Relaxed structures: Fm-3m Au(110) on Ia-3 Sc2O3(110)

6 cells of Au(110) on 1 of Sc2O3(110), with [1-14] along [1-1-1]; the film is strained by −2.3% and −2.3% in the plane and +3.7% along its normal. The learned potential PET-MAD placed the film on the substrate, for up to three pairs of terminations. DFT then relaxed up to 6 Å on each side of the interface, with the rest of the substrate held and the rest of the film rigid, and the same atoms of each slab alone.

The strained slab of Fm-3m Au(110) alone (Au48), relaxed in r2SCAN+rVV10:
48
Lattice="8.5228 0 0 -2.8409 8.0354 0 0 0 24" pbc="T T F"
Au 2.012 0.219 6.853
Au 5.8 1.558 6.853
Au 1.065 2.898 6.853
Au 4.853 4.237 6.853
Au 0.118 5.576 6.853
Au 3.906 6.915 6.853
Au 8.167 0.889 8.194
Au 3.432 2.228 8.194
Au 7.22 3.567 8.194
Au 2.485 4.906 8.194
Au 6.273 6.246 8.194
Au 1.538 7.585 8.194
Au 2.012 0.218 9.767
Au 5.8 1.557 9.767
Au 1.065 2.897 9.767
Au 4.853 4.236 9.767
Au 0.118 5.575 9.767
Au 3.906 6.914 9.767
Au 8.167 0.887 11.232
Au 3.432 2.227 11.232
Au 7.22 3.566 11.232
Au 2.485 4.905 11.232
Au 6.273 6.244 11.232
Au 1.538 7.583 11.232
Au 2.012 0.218 12.767
Au 5.8 1.557 12.767
Au 1.065 2.896 12.767
Au 4.853 4.236 12.767
Au 0.118 5.575 12.767
Au 3.906 6.914 12.767
Au 8.164 0.893 14.26
Au 3.429 2.232 14.26
Au 7.217 3.571 14.26
Au 2.482 4.91 14.26
Au 6.27 6.25 14.26
Au 1.535 7.589 14.26
Au 2.007 0.223 15.856
Au 5.795 1.562 15.856
Au 1.06 2.902 15.856
Au 4.848 4.241 15.856
Au 0.113 5.58 15.856
Au 3.901 6.919 15.856
Au 8.162 0.895 17.225
Au 3.427 2.235 17.225
Au 7.215 3.574 17.225
Au 2.48 4.913 17.225
Au 6.268 6.252 17.225
Au 1.534 7.591 17.225

The interface (Au48O72Sc48), relaxed in r2SCAN+rVV10:
168
Lattice="8.5228 0 0 -2.8409 8.0354 0 0 0 46.08" pbc="T T F"
O 0.885 1.275 7.045
O 0.315 6.831 7.039
O 5.252 0.991 7.13
Sc 4.626 2.942 7.161
O 3.568 4.7 7.202
Sc 7.327 1.28 7.346
Sc 1.642 5.369 7.322
O 6.525 3.292 7.358
O 4.826 7.355 7.401
Sc -1.615 7.319 7.489
Sc 4.08 0.155 8.543
O 0.819 4.048 8.525
O 3.53 2.274 8.684
Sc 1.431 2.044 8.848
O 6.374 5.714 8.833
Sc 4.32 6.022 8.784
O 2.201 6.366 8.951
Sc -1.215 3.912 9.144
O 2.016 0.049 9.204
O -0.637 1.825 9.213
O 4.854 0.717 10.445
Sc 1.647 4.875 10.415
O 3.778 4.79 10.532
O 4.861 7.302 10.462
Sc -1.639 6.75 10.633
Sc 4.061 2.735 10.658
O 6.09 3.157 10.716
O 1.902 2.85 10.791
O -0.4 5.02 10.791
Sc 6.887 1.134 10.883
O -0.671 7.935 12.027
O 1.902 5.987 12.101
Sc 4.059 6.17 12.101
Sc 4.261 0 12.349
O -0.413 2.155 12.276
Sc -1.421 4.018 12.349
O 6.095 5.88 12.423
Sc 1.623 1.865 12.598
O 3.78 2.048 12.598
O 6.353 0.101 12.672
Sc -1.218 6.888 13.841
O 6.095 3.023 13.926
O 3.78 5.217 13.931
O -0.413 4.885 13.999
Sc 7.305 1.291 14.089
Sc 1.623 5.309 14.089
O 1.902 3.248 14.179
O 0.818 7.311 14.248
O 0.818 0.727 14.253
Sc 4.059 3.157 14.337
O 3.659 8.032 15.507
Sc 6.9 4.161 15.581
O -2.17 6.255 15.581
O 3.512 1.679 15.755
Sc 1.421 2.009 15.829
Sc 4.261 6.027 15.829
O -0.671 2.338 15.903
O 2.17 5.798 16.077
Sc 1.623 7.892 16.077
O 4.864 4.021 16.151
Sc 7.305 0.861 17.32
O 2.023 3.291 17.405
O -0.818 4.742 17.41
O 0.939 0.77 17.479
Sc 4.059 2.727 17.569
Sc -1.623 6.744 17.569
O 5.269 0.995 17.732
O 4.743 6.836 17.727
O 0.413 7.168 17.659
Sc 1.218 5.165 17.817
O 5.01 3.917 18.986
O 7.584 1.969 19.06
Sc 1.218 2.152 19.06
O 2.428 6.173 19.235
Sc 4.261 0 19.308
Sc -1.421 4.018 19.308
O 3.254 1.862 19.382
O 0.671 4.119 19.631
Sc 4.464 5.883 19.557
O -1.902 6.066 19.557
Sc 4.464 2.87 20.8
O 0.939 1.2 20.89
O 0.413 7.04 20.884
O 5.269 0.867 20.958
Sc 7.305 1.291 21.048
Sc 1.623 5.309 21.048
O 4.743 7.266 21.138
O 6.5 3.294 21.206
O 3.659 4.745 21.212
Sc -1.623 7.174 21.296
Sc 4.049 0.15 22.525
O 3.515 2.235 22.524
O 0.798 4.03 22.451
O 6.35 5.698 22.729
Sc 1.422 2.008 22.75
Sc 4.266 6.03 22.771
O 2.179 6.372 22.833
O 7.853 1.781 23.038
Sc -1.206 3.87 23.002
O -0.836 8.03 23.1
O 4.874 0.754 24.345
Sc 1.658 4.917 24.26
O 3.778 4.801 24.394
O 4.851 7.312 24.41
Sc 4.071 2.757 24.529
O 1.926 2.844 24.606
O 6.133 3.147 24.643
Sc -1.642 6.733 24.584
O -0.406 5.01 24.7
Sc 6.935 1.171 24.85
O 1.927 6.081 25.885
O -0.695 7.971 25.858
Sc 4.005 6.24 25.97
O -0.334 2.216 26.147
Sc -1.329 4.005 26.134
Sc 1.405 8.025 26.13
Sc 1.669 1.791 26.279
O 5.937 5.611 26.259
O 3.704 2.059 26.444
O 6.275 0.132 26.573
Au 6.11 1.227 28.549
Au 0.392 5.223 28.524
Au 6.029 5.311 28.549
Au 3.243 1.245 28.714
Au 3.194 5.221 28.659
Au 0.389 1.202 28.76
Au -1.059 3.288 29.908
Au 1.779 3.26 30.041
Au 4.675 3.259 29.986
Au -1.011 7.235 29.992
Au 1.798 7.241 29.992
Au 4.622 7.233 30.06
Au 6.062 1.264 31.468
Au 6.071 5.269 31.515
Au 0.361 1.241 31.608
Au 3.223 1.25 31.573
Au 3.21 5.236 31.594
Au 0.365 5.257 31.552
Au 4.648 3.249 33.045
Au -1.062 3.258 33.028
Au 1.784 3.251 33.043
Au -1.044 7.262 33.046
Au 1.799 7.283 33.02
Au 4.623 7.27 33.048
Au 0.37 1.242 34.568
Au 3.211 1.242 34.568
Au 6.052 1.242 34.568
Au 0.37 5.26 34.568
Au 3.211 5.26 34.568
Au 6.052 5.26 34.568
Au -1.044 3.25 36.062
Au 1.796 3.25 36.062
Au 4.637 3.25 36.062
Au -1.045 7.268 36.062
Au 1.796 7.268 36.062
Au 4.637 7.268 36.062
Au 0.377 1.24 37.658
Au 3.218 1.24 37.658
Au 6.059 1.24 37.658
Au 0.377 5.257 37.658
Au 3.218 5.257 37.658
Au 6.059 5.257 37.658
Au -1.041 3.249 39.027
Au 1.8 3.249 39.027
Au 4.641 3.249 39.027
Au -1.041 7.267 39.027
Au 1.8 7.267 39.027
Au 4.641 7.267 39.027
